Relaxed structures from a DFT study of interstitial N at the 1/2⟨111⟩ screw dislocation in Mo (Im-3m)

They can include metastable forms and reference structures, such as a clean host or a free molecule. Learned potentials proposed many of the starting structures, and made any amorphous part.

The defect in the dipole's cell (Mo693N), relaxed in PBEsol with the first 501 atoms held:
694
Lattice="26.8772 -24.396 1.3538 26.8772 24.396 -1.3538 0 0 8.1315" pbc="T T T"
Mo 27.551 21.079 -1.038
Mo 14.741 12.197 -0.55
Mo 18.612 9.994 -0.378
Mo 18.611 14.401 -0.379
Mo 33.944 14.419 -0.445
Mo 18.619 5.584 -0.28
Mo 22.465 7.778 -0.258
Mo 26.304 9.98 -0.275
Mo 22.466 12.197 -0.3
Mo 30.128 12.197 -0.337
Mo 26.304 14.414 -0.275
Mo 22.464 16.616 -0.258
Mo 30.125 16.645 -0.294
Mo 26.291 5.543 -0.197
Mo 26.291 18.851 -0.195
Mo 30.104 21.093 -0.162
Mo 18.591 1.157 -0.052
Mo 9.552 3.385 -0.087
Mo 22.445 3.35 -0.132
Mo 26.25 1.105 -0.048
Mo 26.25 23.29 -0.046
Mo 9.573 7.785 0.066
Mo 18.54 -3.298 0.217
Mo 14.756 -1.093 0.219
Mo 13.46 5.582 0.335
Mo 13.452 9.99 0.295
Mo 36.489 14.414 0.348
Mo 4.481 -1.073 0.375
Mo 50.574 -1.123 0.409
Mo 14.707 -5.544 0.492
Mo 8.275 1.167 0.533
Mo 17.328 7.789 0.514
Mo 17.321 12.197 0.467
Mo 32.672 12.197 0.495
Mo 32.671 16.646 0.538
Mo 37.745 -9.991 0.606
Mo 4.43 3.369 0.609
Mo 21.183 9.991 0.593
Mo 28.854 9.975 0.601
Mo 25.027 12.197 0.622
Mo 21.183 14.403 0.593
Mo 28.854 14.42 0.602
Mo 10.887 -7.77 0.749
Mo 13.476 1.164 0.683
Mo 17.332 3.379 0.684
Mo 21.181 5.573 0.682
Mo 25.023 7.767 0.661
Mo 25.022 16.627 0.661
Mo 21.18 18.821 0.681
Mo 28.843 18.864 0.685
Mo 41.624 -7.786 0.834
Mo 10.882 -3.336 0.824
Mo 24.998 3.333 0.777
Mo 8.274 5.585 0.841
Mo 24.997 21.062 0.779
Mo 24.946 -1.106 0.948
Mo 21.143 1.14 0.86
Mo 7.066 -5.528 0.996
Mo 28.752 -3.35 1.032
Mo 17.288 -1.068 1.019
Mo 24.905 -18.852 1.096
Mo 45.495 -5.585 1.072
Mo 24.905 -5.544 1.097
Mo 21.092 -3.304 1.065
Mo 12.16 3.405 1.129
Mo 12.16 7.783 1.13
Mo 32.578 -18.811 1.182
Mo 28.732 -16.617 1.158
Mo 24.893 -14.415 1.175
Mo 21.069 -12.198 1.237
Mo 28.731 -12.198 1.2
Mo 24.893 -9.98 1.175
Mo 21.071 -7.75 1.196
Mo 28.732 -7.779 1.159
Mo 32.578 -5.584 1.18
Mo 49.321 -3.351 1.222
Mo 7.031 -1.067 1.238
Mo 32.585 -14.402 1.279
Mo 17.252 -9.977 1.346
Mo 32.585 -9.994 1.279
Mo 17.254 -5.528 1.26
Mo 16.033 9.992 1.327
Mo 16.033 14.403 1.326
Mo 35.217 16.638 1.335
Mo 36.455 -12.198 1.45
Mo 36.449 -7.785 1.418
Mo 13.438 -3.337 1.432
Mo 3.176 1.141 1.397
Mo 16.046 5.584 1.418
Mo 31.4 14.422 1.449
Mo 13.433 -7.771 1.506
Mo 19.9 7.787 1.502
Mo 23.747 9.985 1.53
Mo 19.897 12.197 1.456
Mo 27.58 12.197 1.513
Mo 23.747 14.409 1.53
Mo 19.899 16.607 1.502
Mo 31.394 18.871 1.538
Mo 40.328 -9.991 1.648
Mo 10.846 1.166 1.581
Mo 6.988 3.379 1.576
Mo 19.891 3.368 1.649
Mo 23.737 5.558 1.61
Mo 27.576 7.757 1.552
Mo 27.576 16.637 1.553
Mo 23.736 18.836 1.611
Mo 16.045 1.166 1.726
Mo 27.551 3.316 1.671
Mo 27.551 21.079 1.672
Mo 27.5 -23.273 1.845
Mo 9.613 -5.544 1.763
Mo 27.5 -1.123 1.845
Mo 23.697 1.122 1.766
Mo 23.645 -21.079 1.938
Mo 44.204 -7.79 1.866
Mo 23.645 -3.317 1.94
Mo 19.838 -1.074 1.882
Mo 10.861 5.582 1.923
Mo 27.46 -18.837 2
Mo 27.46 -5.559 2.001
Mo 5.78 -3.297 2.04
Mo 9.564 -1.092 2.039
Mo 23.621 -16.638 2.058
Mo 31.297 -16.608 2.109
Mo 27.449 -14.409 2.081
Mo 23.616 -12.198 2.098
Mo 27.449 -9.986 2.081
Mo 23.62 -7.758 2.059
Mo 31.297 -7.788 2.109
Mo 19.802 -5.525 2.075
Mo 15.989 -3.308 2.129
Mo 31.3 -12.198 2.155
Mo 19.796 -9.974 2.163
Mo 1.927 -1.089 2.201
Mo 14.747 7.785 2.193
Mo 14.741 12.197 2.161
Mo 35.164 -14.403 2.285
Mo 35.163 -9.993 2.284
Mo 15.98 -7.759 2.277
Mo 51.823 1.105 2.303
Mo 5.729 1.157 2.31
Mo 14.768 3.384 2.347
Mo 18.612 9.994 2.332
Mo 18.611 14.401 2.332
Mo 33.944 14.419 2.266
Mo 18.619 5.584 2.431
Mo 26.304 9.98 2.436
Mo 22.466 12.197 2.411
Mo 30.128 12.197 2.373
Mo 26.304 14.414 2.436
Mo 30.125 16.645 2.417
Mo 39.037 -12.198 2.483
Mo 12.16 -9.986 2.483
Mo 39.036 -7.784 2.481
Mo 12.16 -5.555 2.483
Mo 12.159 -1.109 2.486
Mo 26.291 5.543 2.514
Mo 22.465 7.778 2.452
Mo 22.464 16.616 2.452
Mo 26.291 18.851 2.515
Mo 30.104 21.093 2.549
Mo 9.552 3.385 2.624
Mo 22.445 3.35 2.579
Mo 26.25 1.105 2.663
Mo 18.591 1.157 2.659
Mo 26.25 23.29 2.665
Mo 26.199 -21.062 2.832
Mo 8.331 -3.307 2.838
Mo 26.198 -3.333 2.834
Mo 22.392 -1.089 2.766
Mo 9.573 7.785 2.777
Mo 30.016 -18.822 2.929
Mo 26.174 -16.628 2.949
Mo 26.174 -7.768 2.95
Mo 30.016 -5.574 2.929
Mo 22.352 -5.531 2.928
Mo 18.54 -3.298 2.928
Mo 14.756 -1.093 2.93
Mo 22.342 -14.42 3.009
Mo 30.013 -14.404 3.018
Mo 26.17 -12.198 2.989
Mo 22.342 -9.975 3.01
Mo 30.013 -9.992 3.018
Mo 13.46 5.582 3.046
Mo 13.452 9.99 3.005
Mo 33.869 -16.606 3.099
Mo 18.525 -12.198 3.116
Mo 33.875 -12.198 3.144
Mo 18.525 -7.75 3.074
Mo 33.869 -7.79 3.097
Mo 4.481 -1.073 3.086
Mo 50.574 -1.123 3.12
Mo 36.489 14.414 3.059
Mo 14.707 -5.544 3.203
Mo 8.275 1.167 3.243
Mo 17.328 7.789 3.224
Mo 17.321 12.197 3.178
Mo 32.672 12.197 3.205
Mo 32.671 16.646 3.249
Mo 37.745 -14.406 3.317
Mo 14.708 -9.982 3.263
Mo 37.745 -9.991 3.316
Mo 4.43 3.369 3.32
Mo 21.183 9.991 3.303
Mo 28.854 9.975 3.312
Mo 25.027 12.197 3.332
Mo 21.183 14.403 3.303
Mo 28.854 14.42 3.313
Mo 13.476 1.164 3.394
Mo 17.332 3.379 3.394
Mo 21.181 5.573 3.393
Mo 25.023 7.767 3.371
Mo 25.022 16.627 3.372
Mo 21.18 18.821 3.392
Mo 28.844 18.864 3.396
Mo 10.887 -7.77 3.459
Mo 41.624 -7.786 3.545
Mo 10.882 -3.336 3.535
Mo 24.998 3.333 3.488
Mo 24.997 21.062 3.489
Mo 21.143 1.14 3.571
Mo 8.274 5.585 3.552
Mo 28.753 -21.045 3.743
Mo 7.066 -5.528 3.707
Mo 28.752 -3.35 3.743
Mo 17.288 -1.068 3.73
Mo 24.946 -1.106 3.658
Mo 24.905 -18.852 3.806
Mo 45.495 -5.585 3.782
Mo 24.905 -5.544 3.808
Mo 21.092 -3.304 3.775
Mo 12.16 3.405 3.839
Mo 12.16 7.783 3.84
Mo 32.578 -18.811 3.893
Mo 28.732 -16.617 3.869
Mo 24.893 -14.415 3.885
Mo 21.069 -12.198 3.948
Mo 28.731 -12.198 3.911
Mo 24.893 -9.98 3.886
Mo 21.071 -7.75 3.906
Mo 28.732 -7.779 3.869
Mo 32.578 -5.584 3.891
Mo 49.321 -3.351 3.932
Mo 7.031 -1.067 3.949
Mo 32.585 -14.402 3.989
Mo 32.585 -9.994 3.989
Mo 17.254 -5.528 3.97
Mo 16.033 9.992 4.037
Mo 16.033 14.403 4.036
Mo 35.217 16.638 4.045
Mo 17.253 -9.977 4.056
Mo 36.449 -7.785 4.129
Mo 13.438 -3.337 4.143
Mo 3.176 1.141 4.108
Mo 16.046 5.584 4.129
Mo 36.455 -12.198 4.161
Mo 13.433 -7.771 4.217
Mo 19.9 7.787 4.213
Mo 23.747 9.985 4.24
Mo 19.897 12.197 4.166
Mo 27.58 12.197 4.223
Mo 23.747 14.409 4.24
Mo 31.4 14.422 4.159
Mo 19.899 16.607 4.212
Mo 31.394 18.871 4.248
Mo 10.846 1.166 4.292
Mo 6.988 3.379 4.286
Mo 23.737 5.558 4.321
Mo 27.576 7.757 4.262
Mo 27.576 16.637 4.264
Mo 23.736 18.836 4.321
Mo 40.328 -9.991 4.359
Mo 16.045 1.166 4.437
Mo 27.551 3.316 4.381
Mo 19.891 3.368 4.359
Mo 27.551 21.079 4.383
Mo 9.613 -5.544 4.473
Mo 23.697 1.122 4.476
Mo 27.5 -23.273 4.556
Mo 23.645 -21.079 4.649
Mo 44.204 -7.79 4.576
Mo 19.838 -1.074 4.593
Mo 27.5 -1.123 4.556
Mo 10.861 5.582 4.634
Mo 27.46 -18.837 4.71
Mo 27.46 -5.559 4.711
Mo 23.645 -3.317 4.651
Mo 9.564 -1.092 4.749
Mo 23.621 -16.638 4.768
Mo 31.297 -16.608 4.82
Mo 27.449 -14.409 4.792
Mo 23.616 -12.198 4.809
Mo 27.449 -9.986 4.792
Mo 23.62 -7.758 4.77
Mo 31.297 -7.788 4.819
Mo 19.802 -5.525 4.785
Mo 5.78 -3.298 4.751
Mo 15.989 -3.308 4.839
Mo 31.3 -12.198 4.865
Mo 19.796 -9.974 4.874
Mo 1.927 -1.089 4.911
Mo 14.747 7.785 4.903
Mo 14.741 12.197 4.871
Mo 35.164 -14.403 4.996
Mo 35.163 -9.993 4.995
Mo 15.98 -7.759 4.987
Mo 51.823 1.105 5.013
Mo 5.729 1.157 5.021
Mo 18.612 9.994 5.043
Mo 18.611 14.401 5.042
Mo 33.944 14.419 4.976
Mo 14.768 3.384 5.058
Mo 18.619 5.584 5.141
Mo 26.304 9.98 5.146
Mo 22.466 12.197 5.121
Mo 30.128 12.197 5.084
Mo 26.304 14.414 5.146
Mo 30.125 16.645 5.127
Mo 39.037 -12.198 5.193
Mo 12.16 -9.986 5.193
Mo 39.036 -7.784 5.192
Mo 12.16 -5.555 5.193
Mo 12.159 -1.109 5.196
Mo 26.291 5.543 5.224
Mo 22.465 7.778 5.163
Mo 22.464 16.616 5.163
Mo 26.291 18.851 5.226
Mo 9.552 3.385 5.334
Mo 22.445 3.35 5.289
Mo 30.104 21.093 5.259
Mo 26.25 1.105 5.373
Mo 18.591 1.157 5.369
Mo 26.25 23.29 5.375
Mo 26.199 -21.062 5.543
Mo 8.331 -3.307 5.549
Mo 26.198 -3.333 5.544
Mo 22.392 -1.089 5.476
Mo 9.573 7.785 5.487
Mo 30.016 -18.822 5.64
Mo 30.016 -5.574 5.639
Mo 22.352 -5.531 5.639
Mo 18.54 -3.298 5.638
Mo 14.756 -1.093 5.64
Mo 26.174 -16.628 5.66
Mo 22.342 -14.42 5.719
Mo 30.013 -14.404 5.729
Mo 26.17 -12.198 5.7
Mo 22.342 -9.975 5.72
Mo 30.013 -9.992 5.729
Mo 26.174 -7.768 5.661
Mo 13.452 9.99 5.716
Mo 33.869 -16.606 5.809
Mo 18.525 -12.198 5.827
Mo 18.525 -7.75 5.785
Mo 33.869 -7.79 5.808
Mo 4.481 -1.073 5.796
Mo 50.574 -1.123 5.83
Mo 13.46 5.582 5.756
Mo 36.489 14.414 5.769
Mo 33.875 -12.198 5.854
Mo 14.707 -5.544 5.913
Mo 17.328 7.789 5.935
Mo 17.321 12.197 5.888
Mo 32.672 12.197 5.916
Mo 37.745 -14.406 6.027
Mo 14.708 -9.982 5.973
Mo 37.745 -9.991 6.027
Mo 8.275 1.167 5.954
Mo 4.43 3.369 6.03
Mo 21.183 9.991 6.014
Mo 28.854 9.975 6.022
Mo 25.027 12.197 6.043
Mo 21.183 14.403 6.014
Mo 28.854 14.42 6.024
Mo 32.671 16.646 5.96
Mo 13.476 1.164 6.105
Mo 17.332 3.379 6.105
Mo 21.181 5.573 6.103
Mo 25.023 7.767 6.082
Mo 25.022 16.627 6.083
Mo 21.18 18.821 6.103
Mo 28.844 18.864 6.107
Mo 10.887 -7.77 6.17
Mo 10.882 -3.336 6.245
Mo 24.998 3.333 6.198
Mo 24.997 21.062 6.2
Mo 41.624 -7.786 6.255
Mo 21.143 1.14 6.281
Mo 8.274 5.585 6.262
Mo 7.066 -5.528 6.417
Mo 17.288 -1.068 6.44
Mo 24.946 -1.106 6.369
Mo 28.753 -21.045 6.454
Mo 24.905 -18.852 6.517
Mo 45.495 -5.585 6.493
Mo 24.905 -5.544 6.518
Mo 28.752 -3.35 6.453
Mo 21.092 -3.304 6.486
Mo 32.578 -18.811 6.603
Mo 28.732 -16.617 6.579
Mo 24.893 -14.415 6.596
Mo 28.731 -12.198 6.621
Mo 24.893 -9.98 6.596
Mo 21.071 -7.75 6.617
Mo 28.732 -7.779 6.58
Mo 32.578 -5.584 6.601
Mo 49.321 -3.351 6.643
Mo 12.16 3.405 6.55
Mo 12.16 7.783 6.551
Mo 32.585 -14.402 6.7
Mo 21.069 -12.198 6.658
Mo 32.585 -9.994 6.7
Mo 17.254 -5.528 6.681
Mo 7.031 -1.067 6.659
Mo 16.033 9.992 6.748
Mo 16.033 14.403 6.747
Mo 17.253 -9.977 6.767
Mo 36.449 -7.785 6.839
Mo 3.176 1.141 6.819
Mo 16.046 5.584 6.839
Mo 35.217 16.638 6.756
Mo 36.455 -12.198 6.871
Mo 13.433 -7.771 6.927
Mo 13.438 -3.337 6.854
Mo 19.9 7.787 6.924
Mo 19.897 12.197 6.877
Mo 27.58 12.197 6.934
Mo 31.4 14.422 6.87
Mo 19.899 16.607 6.923
Mo 10.846 1.166 7.003
Mo 6.988 3.379 6.997
Mo 23.737 5.558 7.032
Mo 27.576 7.757 6.973
Mo 23.747 9.985 6.951
Mo 23.747 14.409 6.951
Mo 27.576 16.637 6.974
Mo 23.736 18.836 7.032
Mo 31.394 18.871 6.959
Mo 40.328 -9.991 7.069
Mo 16.045 1.166 7.148
Mo 27.551 3.316 7.092
Mo 19.891 3.368 7.07
Mo 9.613 -5.544 7.184
Mo 23.697 1.122 7.187
Mo 27.5 -23.273 7.266
Mo 44.204 -7.79 7.287
Mo 19.838 -1.074 7.304
Mo 27.5 -1.123 7.266
Mo 10.861 5.582 7.345
Mo 23.645 -21.079 7.359
Mo 27.46 -18.837 7.421
Mo 27.46 -5.559 7.421
Mo 23.645 -3.317 7.361
Mo 23.621 -16.638 7.479
Mo 31.297 -16.608 7.53
Mo 27.449 -14.409 7.502
Mo 23.616 -12.198 7.519
Mo 27.449 -9.986 7.502
Mo 23.62 -7.758 7.48
Mo 31.297 -7.788 7.529
Mo 19.802 -5.525 7.496
Mo 5.78 -3.297 7.462
Mo 15.989 -3.308 7.55
Mo 9.564 -1.092 7.46
Mo 31.3 -12.198 7.575
Mo 19.796 -9.974 7.584
Mo 1.927 -1.089 7.622
Mo 14.747 7.785 7.614
Mo 35.164 -14.403 7.705
Mo 35.163 -9.993 7.705
Mo 15.98 -7.759 7.698
Mo 51.823 1.105 7.724
Mo 5.729 1.157 7.732
Mo 14.768 3.384 7.769
Mo 39.037 -12.198 7.903
Mo 12.16 -9.986 7.904
Mo 39.036 -7.784 7.902
Mo 12.16 -5.555 7.904
Mo 12.159 -1.109 7.907
Mo 22.392 -1.089 8.187
Mo 26.199 -21.062 8.253
Mo 30.016 -5.574 8.349
Mo 22.352 -5.531 8.349
Mo 8.33 -3.307 8.26
Mo 26.198 -3.333 8.254
Mo 30.016 -18.822 8.35
Mo 26.174 -16.628 8.37
Mo 22.342 -14.42 8.429
Mo 30.013 -14.404 8.439
Mo 26.17 -12.198 8.41
Mo 22.342 -9.975 8.43
Mo 30.013 -9.992 8.439
Mo 26.174 -7.768 8.371
Mo 33.869 -16.606 8.519
Mo 18.525 -12.198 8.537
Mo 18.525 -7.75 8.495
Mo 33.869 -7.79 8.518
Mo 33.875 -12.198 8.564
Mo 37.745 -14.406 8.737
Mo 14.708 -9.982 8.684
Mo 28.753 -21.045 9.164
Mo 37.763 12.194 -0.617
Mo 33.946 9.975 -0.435
Mo 30.122 7.753 -0.286
Mo 30.087 3.303 -0.146
Mo 44.155 5.529 -0.134
Mo 40.356 3.329 -0.01
Mo 40.303 7.739 0.129
Mo 33.866 -3.383 0.228
Mo 37.717 -1.141 0.242
Mo 40.31 12.194 0.163
Mo 46.768 -3.372 0.284
Mo 42.931 -1.166 0.332
Mo 36.49 9.976 0.361
Mo 46.736 1.067 0.499
Mo 36.446 5.547 0.472
Mo 37.74 -5.574 0.566
Mo 32.665 7.754 0.556
Mo 32.623 3.293 0.723
Mo 42.913 3.301 0.701
Mo 28.836 5.533 0.692
Mo 46.695 5.528 0.695
Mo 36.372 1.058 0.803
Mo 28.796 1.086 0.855
Mo 42.855 7.751 0.894
Mo 41.64 -3.375 0.97
Mo 32.594 -1.166 0.976
Mo 39.011 5.535 1.138
Mo 39.036 9.975 1.125
Mo 21.076 -16.642 1.185
Mo 39.01 1.094 1.151
Mo 17.25 -14.42 1.334
Mo 36.432 -3.38 1.277
Mo 45.481 -1.167 1.276
Mo 35.219 12.195 1.306
Mo 49.278 1.086 1.399
Mo 35.211 7.758 1.361
Mo 41.652 1.084 1.465
Mo 45.456 3.293 1.525
Mo 31.4 9.975 1.454
Mo 35.128 3.293 1.586
Mo 31.378 5.528 1.559
Mo 40.334 -5.576 1.685
Mo 31.337 1.066 1.756
Mo 41.6 5.531 1.785
Mo 35.14 -1.175 1.925
Mo 41.58 9.972 1.895
Mo 31.305 -3.372 1.969
Mo 44.207 -3.379 2.023
Mo 40.366 -1.151 2.009
Mo 37.764 7.758 2.123
Mo 37.764 12.195 2.094
Mo 19.796 -14.422 2.156
Mo 35.154 -5.583 2.199
Mo 48.028 -1.147 2.203
Mo 15.978 -12.201 2.304
Mo 44.201 1.054 2.313
Mo 37.701 3.323 2.313
Mo 33.946 9.974 2.277
Mo 47.983 3.302 2.4
Mo 33.919 5.527 2.395
Mo 30.121 7.753 2.424
Mo 39.037 -3.388 2.48
Mo 33.874 1.054 2.649
Mo 30.091 3.303 2.564
Mo 40.375 3.322 2.647
Mo 44.154 5.528 2.57
Mo 42.919 -5.584 2.763
Mo 30.047 -1.146 2.762
Mo 40.31 7.758 2.842
Mo 22.36 -18.863 2.916
Mo 33.867 -3.379 2.94
Mo 40.31 12.195 2.873
Mo 46.769 -3.373 2.995
Mo 37.709 -1.151 2.956
Mo 42.934 -1.177 3.037
Mo 18.53 -16.643 3.052
Mo 36.494 9.972 3.071
Mo 46.737 1.065 3.208
Mo 36.473 5.531 3.179
Mo 37.739 -5.576 3.277
Mo 32.667 7.753 3.267
Mo 32.618 3.293 3.438
Mo 42.946 3.292 3.376
Mo 28.837 5.532 3.403
Mo 46.696 5.528 3.405
Mo 36.423 1.085 3.493
Mo 28.796 1.086 3.566
Mo 42.863 7.757 3.605
Mo 41.642 -3.381 3.685
Mo 32.593 -1.166 3.687
Mo 39.06 1.094 3.821
Mo 39.063 5.535 3.826
Mo 39.039 9.975 3.841
Mo 21.075 -16.643 3.895
Mo 17.25 -14.422 4.044
Mo 36.434 -3.375 3.992
Mo 45.48 -1.167 3.987
Mo 35.218 12.194 4.017
Mo 49.278 1.086 4.111
Mo 35.218 7.751 4.071
Mo 41.703 1.057 4.154
Mo 45.451 3.293 4.239
Mo 31.401 9.973 4.164
Mo 35.161 3.302 4.261
Mo 31.379 5.528 4.269
Mo 40.333 -5.575 4.396
Mo 31.338 1.067 4.465
Mo 41.627 5.547 4.492
Mo 35.145 -1.165 4.631
Mo 41.584 9.976 4.606
Mo 31.305 -3.371 4.679
Mo 44.208 -3.383 4.735
Mo 40.357 -1.139 4.724
Mo 37.771 7.74 4.835
Mo 37.765 12.194 4.804
Mo 19.797 -14.42 4.866
Mo 35.155 -5.582 4.909
Mo 48.028 -1.147 4.913
Mo 15.979 -12.201 5.015
Mo 44.206 1.055 5.025
Mo 37.718 3.329 4.972
Mo 33.947 9.976 4.986
Mo 47.986 3.303 5.11
Mo 33.919 5.529 5.099
Mo 30.121 7.753 5.135
Mo 39.035 -3.382 5.19
Mo 40.545 3.272 5.223
Mo 33.878 1.058 5.348
Mo 30.089 3.303 5.278
Mo 44.161 5.528 5.28
Mo 42.919 -5.584 5.475
Mo 30.046 -1.146 5.472
Mo 22.36 -18.862 5.627
Mo 40.31 7.752 5.56
Mo 40.311 12.194 5.584
Mo 33.864 -3.382 5.65
Mo 46.769 -3.373 5.705
Mo 37.724 -1.121 5.674
Mo 18.532 -16.642 5.763
Mo 42.937 -1.177 5.755
Mo 36.495 9.972 5.78
Mo 46.736 1.066 5.921
Mo 36.446 5.539 5.889
Mo 37.74 -5.574 5.988
Mo 32.668 7.752 5.976
Mo 32.62 3.296 6.138
Mo 42.941 3.299 6.123
Mo 28.836 5.533 6.113
Mo 46.697 5.528 6.117
Mo 36.388 1.078 6.209
Mo 28.796 1.085 6.276
Mo 42.863 7.759 6.318
Mo 41.637 -3.373 6.396
Mo 32.594 -1.165 6.397
N 39.037 3.325 6.547
Mo 39.037 5.465 6.547
Mo 39.037 9.974 6.549
Mo 21.075 -16.642 6.606
Mo 39.036 1.189 6.551
Mo 36.436 -3.372 6.697
Mo 45.48 -1.166 6.698
Mo 35.218 12.196 6.727
Mo 17.251 -14.421 6.755
Mo 49.278 1.085 6.82
Mo 35.211 7.759 6.779
Mo 41.686 1.076 6.881
Mo 31.4 9.974 6.875
Mo 35.133 3.299 6.971
Mo 45.453 3.295 6.956
Mo 31.377 5.528 6.979
Mo 40.333 -5.575 7.106
Mo 31.338 1.067 7.174
Mo 41.628 5.538 7.207
Mo 35.138 -1.176 7.339
Mo 41.579 9.972 7.318
Mo 31.305 -3.372 7.39
Mo 44.209 -3.382 7.444
Mo 40.351 -1.12 7.423
Mo 37.765 7.752 7.536
Mo 19.796 -14.421 7.577
Mo 35.154 -5.584 7.618
Mo 48.028 -1.147 7.624
Mo 15.979 -12.2 7.726
Mo 44.196 1.058 7.746
Mo 47.985 3.302 7.818
Mo 33.912 5.528 7.816
Mo 39.038 -3.382 7.903
Mo 37.527 3.276 7.87
Mo 33.868 1.055 8.068
Mo 42.918 -5.583 8.185
Mo 30.047 -1.146 8.183
Mo 22.361 -18.862 8.338
Mo 18.529 -16.644 8.474
